Relaxed structures from a DFT study of one Nb atom on free-standing monolayer 1T-PtSe2 with one Se vacancy in the upper face

They can include metastable forms and reference structures, such as a clean host or a free molecule. Learned potentials proposed many of the starting structures, and made any amorphous part.

A slab (NbPt16Se31, net moment 3 μB), relaxed in r2SCAN+rVV10:
48
Lattice="14.737 0 0 -7.3685 12.7626 0 0 0 17" pbc="T T F"
Nb -7.363 12.759 6.61
Se -5.391 11.62 7.363
Se 0.017 2.256 7.482
Se 3.913 2.268 7.483
Se 10.837 2.252 7.49
Se 7.362 8.239 7.483
Se 5.424 11.62 7.484
Se 7.372 2.131 7.654
Se 5.526 5.318 7.662
Se 9.209 5.313 7.655
Se -1.835 5.354 7.695
Se 1.842 5.352 7.687
Se -3.671 8.491 7.663
Se -0.005 8.511 7.695
Se 3.654 8.491 7.687
Se -1.82 11.697 7.663
Se 1.815 11.675 7.695
Pt 1.84 1.075 8.685
Pt 12.915 1.052 8.701
Pt 7.357 10.631 8.685
Pt 5.522 1.077 8.966
Pt 9.219 1.071 8.969
Pt 3.688 4.248 8.975
Pt 11.05 4.243 8.969
Pt 0 4.292 9.006
Pt 7.37 4.253 8.981
Pt 5.534 7.445 8.975
Pt 9.198 7.442 8.965
Pt -1.848 7.457 9.031
Pt 1.832 7.451 9.036
Pt -3.664 10.624 8.986
Pt -0.013 10.635 9.031
Pt 3.651 10.617 9.005
Se 3.562 0.058 10.182
Se 11.173 0.056 10.203
Se 1.835 3.058 10.206
Se 12.907 3.059 10.204
Se 5.637 9.643 10.207
Se 9.099 9.649 10.182
Se 7.369 0.014 10.335
Se 5.524 3.187 10.301
Se 9.218 3.186 10.298
Se 3.687 6.382 10.341
Se 7.371 6.385 10.301
Se 11.041 6.375 10.335
Se -1.88 9.594 10.333
Se -0.009 6.441 10.39
Se 1.787 9.55 10.389

A slab (NbPt16Se31, net moment 3 μB), relaxed in r2SCAN+rVV10:
48
Lattice="14.737 0 0 -7.3685 12.7626 0 0 0 17" pbc="T T F"
Nb 0.007 0.007 6.573
Se 10.856 2.235 7.548
Se -0.007 2.266 7.464
Se 7.361 8.289 7.548
Se -5.412 11.627 7.463
Se 5.431 11.647 7.467
Se 3.807 2.2 7.604
Se 7.361 2.13 7.699
Se 5.523 5.313 7.7
Se 9.197 5.313 7.698
Se -1.844 5.353 7.719
Se 1.841 5.355 7.724
Se -3.656 8.493 7.719
Se 0.002 8.512 7.745
Se 3.657 8.5 7.722
Se -1.813 11.683 7.724
Se 1.819 11.683 7.722
Pt 1.842 1.066 8.721
Pt 12.909 1.076 8.722
Pt 7.385 10.645 8.722
Pt 5.51 1.066 9.021
Pt 9.218 1.071 9.01
Pt 3.676 4.242 9.021
Pt 11.041 4.25 9.002
Pt -0.005 4.295 9.038
Pt 7.361 4.252 9.028
Pt 9.199 7.441 9.002
Pt 5.534 7.452 9.011
Pt -3.653 10.614 9.038
Pt 3.661 10.624 9.039
Pt -1.836 7.451 9.077
Pt 1.839 7.453 9.077
Pt 0.003 10.632 9.077
Se 3.556 0.037 10.246
Se 11.176 0.064 10.229
Se 1.808 3.064 10.246
Se 12.903 3.071 10.234
Se 9.108 9.643 10.234
Se 5.641 9.651 10.229
Se 9.213 3.19 10.344
Se 7.367 6.387 10.344
Se 7.367 0.015 10.371
Se 5.515 3.186 10.356
Se 0.001 6.433 10.426
Se 3.695 6.376 10.371
Se 11.04 6.377 10.368
Se -1.798 9.55 10.427
Se 1.807 9.554 10.426

A slab (NbPt16Se31, net moment 3 μB), relaxed in r2SCAN+rVV10:
48
Lattice="14.737 0 0 -7.3685 12.7626 0 0 0 17" pbc="T T F"
Se 3.867 2.235 7.097
Se 10.866 2.235 7.098
Se 7.366 8.296 7.097
Se -0.003 2.141 7.171
Se 7.367 2.12 7.239
Se -1.851 5.321 7.225
Se 1.846 5.321 7.225
Se 5.517 5.323 7.239
Se 9.216 5.323 7.239
Se -3.687 8.503 7.224
Se -0.002 8.509 7.216
Se 3.683 8.503 7.225
Se -5.517 11.694 7.17
Se -1.839 11.704 7.224
Se 1.835 11.704 7.225
Se 5.513 11.694 7.171
Pt 1.887 1.092 8.452
Pt 12.846 1.092 8.454
Pt -0.002 4.259 8.533
Pt 7.366 4.255 8.545
Pt -3.683 10.635 8.532
Pt 3.679 10.635 8.533
Pt 7.366 10.582 8.452
Pt 5.533 1.069 8.555
Pt 9.2 1.069 8.556
Pt 3.691 4.261 8.556
Pt 11.042 4.261 8.556
Pt -1.844 7.446 8.55
Pt 1.839 7.446 8.55
Pt 5.524 7.436 8.556
Pt 9.209 7.436 8.556
Pt -0.002 10.636 8.55
Nb -0.001 0.001 9.595
Se 3.647 0.005 9.854
Se 11.085 0.005 9.856
Se 1.826 3.16 9.855
Se 5.526 3.193 9.879
Se 9.206 3.193 9.879
Se 12.906 3.16 9.856
Se -3.673 6.39 9.903
Se -0.002 6.374 9.871
Se 3.669 6.39 9.903
Se 7.366 6.38 9.879
Se -1.852 9.578 9.87
Se 1.847 9.577 9.871
Se 5.545 9.601 9.855
Se 9.188 9.601 9.855
Se -0.002 12.748 9.903

A slab (NbPt16Se31, net moment 3 μB), relaxed in r2SCAN+rVV10:
48
Lattice="14.737 0 0 -7.3685 12.7626 0 0 0 17" pbc="T T F"
Se -5.347 11.697 6.775
Se 5.344 11.696 6.779
Se -0.003 2.096 6.867
Se 3.807 2.218 6.903
Se 10.927 2.217 6.904
Se 7.367 2.208 7.021
Se -1.85 5.335 6.988
Se 1.846 5.335 6.988
Se -0.002 8.507 7.001
Se -1.849 11.74 6.98
Se 1.846 11.74 6.981
Se 5.556 5.435 7.077
Se 9.177 5.435 7.077
Se -3.684 8.516 7.061
Se 3.68 8.516 7.062
Se 7.367 8.722 7.153
Pt 1.799 1 8.14
Pt 12.934 1 8.142
Nb 7.368 11.232 8.131
Pt 5.512 1.104 8.324
Pt 9.221 1.103 8.324
Pt -0.002 4.215 8.251
Pt 3.677 4.263 8.318
Pt 11.056 4.263 8.318
Pt -1.831 7.44 8.349
Pt 1.827 7.44 8.349
Pt -0.002 10.662 8.299
Pt 7.367 4.32 8.391
Pt -3.635 10.654 8.351
Pt 3.631 10.653 8.352
Pt 5.501 7.537 8.464
Pt 9.232 7.537 8.464
Se 1.806 3.057 9.525
Se 12.927 3.058 9.526
Se 7.366 0.021 9.644
Se 3.614 0.05 9.598
Se 11.119 0.05 9.599
Se -0.002 6.325 9.647
Se -1.811 9.603 9.649
Se 1.805 9.603 9.649
Se 5.511 3.215 9.666
Se 9.223 3.215 9.666
Se -3.658 6.358 9.685
Se 3.654 6.358 9.685
Se 7.367 6.459 9.756
Se -5.069 9.49 10.05
Se 5.064 9.489 10.051
Pt 7.366 10.134 10.225

A slab (NbPt16Se31, net moment 3 μB), relaxed in r2SCAN+rVV10:
48
Lattice="14.737 0 0 -7.3685 12.7626 0 0 0 17" pbc="T T F"
Se 0.082 2.183 6.905
Se 10.878 2.21 6.987
Se 3.734 2.172 7.103
Se 7.336 8.503 7.144
Se -5.545 11.713 7.075
Se 1.793 11.721 7.145
Se 5.459 11.773 7.082
Se 7.318 2.15 7.167
Se -1.894 5.302 7.152
Se 1.764 5.293 7.168
Se 9.201 5.312 7.194
Se 5.497 5.357 7.169
Se -3.716 8.506 7.158
Se -0.047 8.513 7.153
Se 3.643 8.532 7.154
Se -1.876 11.719 7.153
Pt 1.85 1.077 8.349
Nb 12.912 1.475 8.42
Pt -3.73 10.649 8.448
Pt 3.654 10.689 8.45
Pt 7.309 10.713 8.37
Pt 5.486 1.074 8.495
Pt 9.17 1.085 8.467
Pt -0.072 4.204 8.471
Pt 11.031 4.233 8.511
Pt 3.644 4.265 8.476
Pt 7.33 4.277 8.496
Pt -1.88 7.441 8.485
Pt 1.799 7.446 8.471
Pt 5.492 7.496 8.496
Pt 9.172 7.468 8.496
Pt -0.038 10.648 8.472
Pt 14.592 0.164 9.697
Se 11.052 0.034 9.796
Se 1.792 3.129 9.759
Se 5.481 3.215 9.807
Se 9.169 3.196 9.826
Se -0.034 6.34 9.787
Se 3.644 6.405 9.807
Se 7.327 6.415 9.826
Se 11.014 6.371 9.816
Se -1.887 9.586 9.803
Se 1.815 9.585 9.787
Se 9.127 9.649 9.757
Se 5.515 9.678 9.765
Se -3.761 12.761 9.783
Se -0.038 12.761 9.816
Se -1.863 3.341 10.095

A slab (NbPt16Se31, net moment 3 μB), relaxed in r2SCAN+rVV10:
48
Lattice="14.737 0 0 -7.3685 12.7626 0 0 0 17" pbc="T T F"
Se 3.873 2.288 6.912
Se 10.86 2.287 6.912
Se -5.493 11.685 6.927
Se 5.488 11.684 6.928
Se -0.002 2.11 6.977
Se -0.002 8.486 7.025
Se -1.866 11.742 6.979
Se 1.862 11.741 6.979
Se 7.367 2.21 7.072
Se -1.849 5.314 7.082
Se 1.845 5.314 7.081
Se -3.719 8.465 7.149
Se 3.715 8.465 7.149
Se 5.553 5.422 7.197
Se 9.18 5.422 7.197
Se 7.366 8.679 7.568
Pt 1.883 1.038 8.237
Pt 12.85 1.037 8.237
Pt 5.536 1.1 8.347
Pt 9.198 1.1 8.347
Pt -0.002 10.656 8.298
Pt -0.002 4.213 8.368
Pt 3.681 4.264 8.42
Pt 11.052 4.264 8.42
Pt -1.825 7.432 8.411
Pt 1.82 7.432 8.411
Pt -3.649 10.642 8.365
Pt 3.644 10.642 8.366
Pt 7.366 4.29 8.481
Pt 5.473 7.463 8.638
Pt 9.26 7.463 8.637
Nb 7.367 12.122 8.634
Se 3.676 0.035 9.636
Se 11.057 0.035 9.636
Se 1.837 3.082 9.638
Se 12.896 3.081 9.638
Se 5.514 3.178 9.739
Se 9.219 3.178 9.739
Se -0.002 6.334 9.718
Se -1.795 9.612 9.664
Se 1.79 9.612 9.664
Se -0.002 12.751 9.671
Se -3.591 6.34 9.823
Se 3.587 6.34 9.822
Pt 7.366 9.987 9.797
Se 7.366 6.363 9.943
Se -5.05 9.518 10.088
Se 5.045 9.518 10.088
